Relaxed structures from a DFT study of these cases:
- the sublimation Zn2(C10H24N3O)2(Et)2(s) → Zn2(C10H24N3O)2(Et)2(g) (C10H24N3O has SMILES CN(C)CC([O-])(CN(C)C)CN(C)C); molecular crystal, 1 formula unit per primitive cell
- the sublimation 1/2 Zn2(C10H24N3O)2(Et)2(s) → ZnC12H29N3O(g) (C10H24N3O has SMILES CN(C)CC([O-])(CN(C)C)CN(C)C); molecular crystal, 1 formula unit per primitive cell
- gaseous Zn2(C10H24N3O)2(Et)2 in the saturated vapor over solid Zn2(C10H24N3O)2(Et)2 (C10H24N3O has SMILES CN(C)CC([O-])(CN(C)C)CN(C)C); molecular crystal, 1 formula unit per primitive cell
- gaseous ZnC12H29N3O in the saturated vapor over solid Zn2(C10H24N3O)2(Et)2 (C10H24N3O has SMILES CN(C)CC([O-])(CN(C)C)CN(C)C); molecular crystal, 1 formula unit per primitive cell
- gaseous Zn2(C10H24N3O)2(Et)2 (C10H24N3O has SMILES CN(C)CC([O-])(CN(C)C)CN(C)C); 1 formula unit per primitive cell
- gaseous ZnC12H29N3O, the monomer of Zn2(C10H24N3O)2(Et)2 (C10H24N3O has SMILES CN(C)CC([O-])(CN(C)C)CN(C)C); 1 formula unit per primitive cell

They can include metastable forms, forms that only their symmetry keeps from distorting, and reference structures, such as a clean host or a free molecule. Many lattices were held, and may come from another functional.

The crystal (ZnC12H29N3O), relaxed in rev-vdW-DF2 with the lattice free:
{"group": "P-1", "cell": {"a": 8.843, "b": 9.381, "c": 10.336, "alpha": 105.73, "beta": 105.5, "gamma": 102.17}, "sites": [["C", "2i", 0.0101, 0.2185, 0.7399], ["C", "2i", 0.0221, 0.2304, 0.1402], ["C", "2i", 0.045, 0.6349, 0.2332], ["C", "2i", 0.1058, 0.814, 0.6848], ["C", "2i", 0.1915, 0.265, 0.3774], ["C", "2i", 0.2416, 0.7345, 0.6765], ["C", "2i", 0.3389, 0.7362, 0.8254], ["C", "2i", 0.3593, 0.8258, 0.6196], ["C", "2i", 0.3874, 0.0969, 0.6397], ["C", "2i", 0.3876, 0.9638, 0.2199], ["C", "2i", 0.4197, 0.2741, 0.0116], ["C", "2i", 0.4675, 0.5371, 0.7519], ["H", "2i", 0.003, 0.1615, 0.8201], ["H", "2i", 0.0256, 0.109, 0.1022], ["H", "2i", 0.0313, 0.4484, 0.8756], ["H", "2i", 0.0577, 0.8256, 0.5793], ["H", "2i", 0.0659, 0.8707, 0.3659], ["H", "2i", 0.0932, 0.7619, 0.9266], ["H", "2i", 0.1255, 0.3073, 0.1276], ["H", "2i", 0.1388, 0.2447, 0.7425], ["H", "2i", 0.1565, 0.9324, 0.7662], ["H", "2i", 0.1729, 0.6644, 0.2328], ["H", "2i", 0.191, 0.1422, 0.346], ["H", "2i", 0.2073, 0.3094, 0.4916], ["H", "2i", 0.2523, 0.0683, 0.597], ["H", "2i", 0.256, 0.6555, 0.8573], ["H", "2i", 0.2879, 0.8143, 0.5096], ["H", "2i", 0.2958, 0.3339, 0.3592], ["H", "2i", 0.3021, 0.3003, 0.9995], ["H", "2i", 0.3205, 0.9621, 0.2968], ["H", "2i", 0.344, 0.8453, 0.14], ["H", "2i", 0.356, 0.0456, 0.1662], ["H", "2i", 0.3715, 0.8548, 0.9028], ["H", "2i", 0.3797, 0.4523, 0.7758], ["H", "2i", 0.3944, 0.1517, 0.946], ["H", "2i", 0.4137, 0.4882, 0.2248], ["H", "2i", 0.4167, 0.5188, 0.6375], ["H", "2i", 0.4345, 0.0953, 0.5497], ["H", "2i", 0.4372, 0.2167, 0.7173], ["H", "2i", 0.455, 0.7685, 0.6111], ["H", "2i", 0.4925, 0.3485, 0.9675], ["N", "2i", 0.0361, 0.2796, 0.2922], ["N", "2i", 0.4343, 0.9907, 0.7109], ["N", "2i", 0.493, 0.6973, 0.8382], ["O", "2i", 0.1636, 0.5788, 0.5792], ["Zn", "2i", 0.0327, 0.5229, 0.3695]]}

A free molecule (24 C, 58 H, 6 N, 2 O and 2 Zn atoms), relaxed in rev-vdW-DF2:
92
pbc="F F F"
H 3.536 1.649 -1.839
H 2.204 2.522 -1.024
H 3.457 3.442 -1.92
H 3.489 3.443 -4.272
H 3.535 1.656 -4.403
H 2.227 2.59 -5.206
H -3.114 3.941 -2.858
H -3.115 2.192 -3.245
H -3.017 3.387 -4.561
H -0.974 4.552 -5.002
H -0.97 5.245 -3.35
H 0.441 4.295 -3.934
H -3.536 -1.649 1.839
H -2.204 -2.522 1.024
H -3.457 -3.442 1.92
H -3.489 -3.443 4.272
H -3.535 -1.656 4.403
H -2.227 -2.59 5.206
H 3.114 -3.941 2.858
H 3.115 -2.192 3.245
H 3.017 -3.387 4.561
H 0.974 -4.552 5.002
H 0.97 -5.245 3.35
H -0.441 -4.295 3.934
H 4.729 -1.914 -0.56
H 3.955 -0.323 -0.43
H 3.654 -1.562 0.8
H -4.729 1.914 0.56
H -3.955 0.323 0.43
H -3.654 1.562 -0.8
H 1.734 0.379 -3.012
H 0.72 1.286 -4.185
H -1.522 2.698 -1.417
H 0.039 3.439 -1.823
H -1.734 -0.379 3.012
H -0.72 -1.286 4.185
H 1.522 -2.698 1.417
H -0.039 -3.439 1.823
H 0.234 -2.78 -3.288
H -0.866 -1.828 -4.343
H 0.751 -1.192 -3.902
H -2.619 -1.989 -2.629
H -2.218 -1.509 -0.939
H -1.476 -2.968 -1.648
H -0.234 2.78 3.288
H 0.866 1.828 4.343
H -0.751 1.192 3.902
H 2.619 1.989 2.629
H 2.218 1.509 0.939
H 1.476 2.968 1.648
H -1.974 0.453 -1.927
H -1.427 0.4 -3.626
H 1.974 -0.453 1.927
H 1.427 -0.4 3.626
H 2.456 -2.994 -0.929
H 2.798 -1.793 -2.17
H -2.456 2.994 0.929
H -2.798 1.793 2.17
N 2.026 2.481 -3.114
N -1.233 3.118 -3.487
N -2.026 -2.481 3.114
N 1.233 -3.118 3.487
O 0.401 1.014 -0.853
O -0.401 -1.014 0.853
C 2.847 2.525 -1.911
C 2.86 2.54 -4.306
C -2.687 3.163 -3.535
C -0.655 4.369 -3.964
C -2.847 -2.525 1.911
C -2.86 -2.54 4.306
C 2.687 -3.163 3.535
C 0.655 -4.369 3.964
C 3.788 -1.403 -0.284
C -3.788 1.403 0.284
C 1.145 1.315 -3.168
C -0.713 2.714 -2.172
C -1.145 -1.315 3.168
C 0.713 -2.714 2.172
C -0.039 1.323 -2.173
C 0.039 -1.323 2.173
C -0.109 -1.765 -3.537
C -1.818 -1.944 -1.863
C 0.109 1.765 3.537
C 1.818 1.944 1.863
C -1.103 0.268 -2.576
C 1.103 -0.268 2.576
C 2.583 -1.907 -1.091
C -2.583 1.907 1.091
N -0.677 -1.136 -2.332
N 0.677 1.136 2.332
Zn 0.867 -0.991 -0.729
Zn -0.867 0.991 0.729

A free molecule (12 C, 29 H, 3 N, 1 O and 1 Zn atoms), relaxed in rev-vdW-DF2:
46
pbc="F F F"
H -0.474 -0.076 -3.249
H -1.616 0.743 -2.14
H -2.23 -0.439 -3.347
H -1.881 -2.743 -3.06
H -0.103 -2.582 -2.912
H -1.051 -3.373 -1.608
H -3.262 -0.806 3.326
H -1.479 -0.778 3.501
H -2.342 -2.334 3.499
H -3.18 -3.261 1.45
H -4.207 -1.819 1.176
H -3.02 -2.328 -0.071
H 3.174 4.268 -3.075
H 2.099 2.907 -3.451
H 1.448 4.356 -2.672
H 0.72 -0.79 -1.188
H -0.103 -1.986 -0.127
H -2.164 0.695 1.641
H -2.684 -0.041 0.112
H 2.85 3.867 -0.595
H 3.501 2.426 -1.369
H 3.687 0.034 0.399
H 3.026 -1.077 1.644
H 2.366 -1.087 -0.02
H 2.544 0.845 3.13
H 1.66 2.248 2.447
H 3.307 1.867 1.869
H 0.059 0.691 2.302
H 0.577 -0.98 1.942
O -0.531 1.36 -0.23
N -1.284 -1.282 -1.676
N -2.138 -1.441 1.61
Zn 1.175 2 -0.553
C -1.41 -0.204 -2.652
C -1.065 -2.556 -2.346
C -2.316 -1.33 3.049
C -3.192 -2.251 1.011
C 2.317 3.681 -2.699
C -0.247 -1.042 -0.679
C -1.967 -0.142 0.943
C 2.604 3.07 -1.32
C -0.556 0.073 0.351
C 2.768 -0.443 0.771
C 2.355 1.431 2.208
C 0.471 0.036 1.518
N 1.792 0.593 1.139

A free molecule (12 C, 29 H, 3 N, 1 O and 1 Zn atoms), relaxed in rev-vdW-DF2:
46
pbc="F F F"
H 0.527 -3.243 0.127
H 1.902 -4.334 -0.275
H 0.446 -4.289 -1.327
H 3.282 -3.846 -2.159
H 1.908 -3.686 -3.296
H 3.065 -2.33 -3.075
H 1.375 0.868 3.144
H 2.858 0.43 2.229
H 1.516 -0.751 2.399
H 2.473 2.456 0.855
H 0.929 2.621 -0.031
H 0.952 2.801 1.742
H -2.35 2.679 4.047
H -0.682 2.423 3.512
H -1.901 2.988 2.359
H -0.112 -2.09 -2.364
H 1.274 -1.019 -2.715
H 2.178 -0.803 0.162
H 2.096 0.662 -0.842
H -3.141 0.751 2.631
H -1.881 0.196 3.721
H -3.677 0.496 -0.301
H -3.257 0.345 -2.043
H -2.665 -0.875 -0.856
H -1.055 2.998 -0.753
H -2.75 2.713 -0.283
H -2.275 2.61 -2.007
H 0.084 1.326 -1.878
H -0.962 0.049 -2.535
O -0.488 -1.249 0.141
N 1.753 -2.598 -1.449
N 1.113 0.814 1.049
Zn -1.07 0.158 1.302
C 1.123 -3.673 -0.686
C 2.535 -3.139 -2.55
C 1.756 0.313 2.273
C 1.384 2.248 0.896
C -1.735 2.303 3.208
C 0.79 -1.607 -1.912
C 1.521 0.025 -0.144
C -2.062 0.845 2.847
C 0.29 -0.62 -0.835
C -2.892 0.188 -1.007
C -1.949 2.398 -0.968
C -0.556 0.475 -1.594
N -1.67 0.974 -0.759
